Relaxed point defects in Ge9Mg7O24 (P1)

Each is one defect in a periodic cell, named by the atoms that it adds and removes. Nearby atoms may have rearranged, and its site needn't be the most stable one. Unless it was free, the lattice is the bulk crystal's, which may come from another functional.

One Ge vacancy (Ge26Mg21O72), relaxed in r2SCAN:
119
Lattice="-1.7158 -9.0375 5.2427 4.8556 -9.1232 15.5889 -13.3463 -9.1293 10.3399" pbc="T T T"
Ge -0.8 -1.421 1.084
O -2.44 -4.568 3.532
Ge -1.604 -3.083 3.657
O 0.022 -3.059 4.285
O -5.14 -4.444 4.707
O -0.766 -7.109 5.785
O -3.283 -8.927 6.146
O -3.436 -5.996 6.158
Ge -7.683 -6.079 6.543
Mg -4.711 -7.655 6.689
Ge -1.771 -5.996 6.66
O -6.041 -6.058 7.18
O -6.012 -9.144 7.347
O 1.191 -6.283 8.138
O -1.604 -6.493 8.421
O -4.199 -7.681 8.743
Mg -0.341 -10.536 8.802
Ge -8.47 -7.704 9.188
Ge 1.431 -7.73 9.222
Mg -5.58 -9.197 9.337
Ge -2.581 -7.627 9.321
O -1.682 -9.131 9.66
O -4.242 -10.863 9.774
O -6.827 -7.644 9.766
O -7.127 -10.731 10.128
O 0.315 -7.583 10.804
O -9.825 -10.818 10.959
O 0.067 -10.45 11.096
O -4.93 -8.903 11.299
Ge -1.113 -9.059 11.413
Mg -1.277 -12.284 11.521
Mg -11.233 -12.222 11.506
Ge -4.161 -10.404 11.513
Ge -8.256 -10.577 11.578
Mg -6.496 -13.516 11.943
O -12.572 -10.707 12.038
O -2.416 -10.393 11.957
O -2.72 -13.505 12.145
O -5.051 -11.659 12.36
O 2.292 -9.158 12.542
O -7.964 -11.998 12.716
O -10.427 -15.413 13.238
O -0.803 -8.89 13.212
O -13.284 -15.54 13.597
O -10.692 -12.267 13.6
O -0.793 -12.116 13.575
O -5.809 -13.692 13.88
Mg -12.013 -13.809 14.055
Mg -2.039 -13.741 14.051
Ge -9.036 -12.23 14.145
Ge -5.01 -12.182 14.085
Mg -2.149 -10.542 14.118
Ge 0.855 -12.131 14.184
Mg -7.247 -15.022 14.49
Mg 2.786 -9.145 14.501
O -3.362 -12.193 14.651
O -6.001 -11.011 14.96
O -8.538 -13.574 15.086
O 1.369 -13.449 15.138
O 0.98 -10.677 15.249
O -11.25 -16.53 15.807
O -1.672 -13.804 16.014
O -11.649 -13.818 16.07
O -4.145 -16.304 16.319
O -6.81 -15.097 16.507
Mg -2.943 -12.346 16.688
Ge -11.144 -15.201 16.972
Ge -1.145 -15.083 17.011
Mg -8.162 -16.745 17.103
Ge -5.204 -15.074 17.145
Mg -8.204 -13.602 17.071
Mg 1.75 -13.488 17.15
O -4.381 -13.583 17.262
O 2.995 -11.704 17.539
O -9.496 -15.134 17.579
O 0.48 -15.067 17.619
O -9.387 -18.277 17.722
O 0.205 -12.02 17.87
O -2.181 -15.205 18.473
O -5.022 -15.572 18.825
O -12.318 -18.327 18.892
O -7.558 -13.76 18.999
O -7.714 -16.686 19.101
O 2.283 -16.621 19.171
Mg -3.769 -13.771 19.271
O -5.386 -18.346 19.527
Ge -1.906 -16.619 19.516
Mg -8.968 -18.24 19.7
Ge -6.059 -16.775 19.652
Mg -8.975 -15.061 19.652
Mg 1.042 -15.028 19.706
O -0.296 -16.703 20.138
O -10.306 -16.695 20.219
O -10.556 -19.866 20.526
O -2.923 -16.548 20.935
O -5.937 -16.081 21.251
O -3.35 -19.665 21.447
O -8.333 -18.032 21.658
Ge -7.586 -19.547 21.942
Ge -11.552 -19.633 21.972
Ge -1.671 -19.622 22.03
Ge -4.665 -18.225 22.157
Mg -9.774 -16.751 22.256
O -5.898 -19.757 22.448
O -8.584 -20.777 22.729
O -11.471 -21.078 23.034
O -4.165 -21.304 23.981
O -4.11 -18.34 24.046
Ge -8.461 -21.298 24.441
O -7.138 -18.459 24.485
Ge -2.543 -21.258 24.618
Mg -5.594 -19.656 24.69
O -6.838 -21.327 25.05
O -9.5 -20.135 25.285
O -5.107 -22.886 26.498
O -10.288 -24.114 26.933
Ge -8.64 -24.093 27.491
O -7.835 -22.602 27.739
Ge -9.39 -25.914 30.041
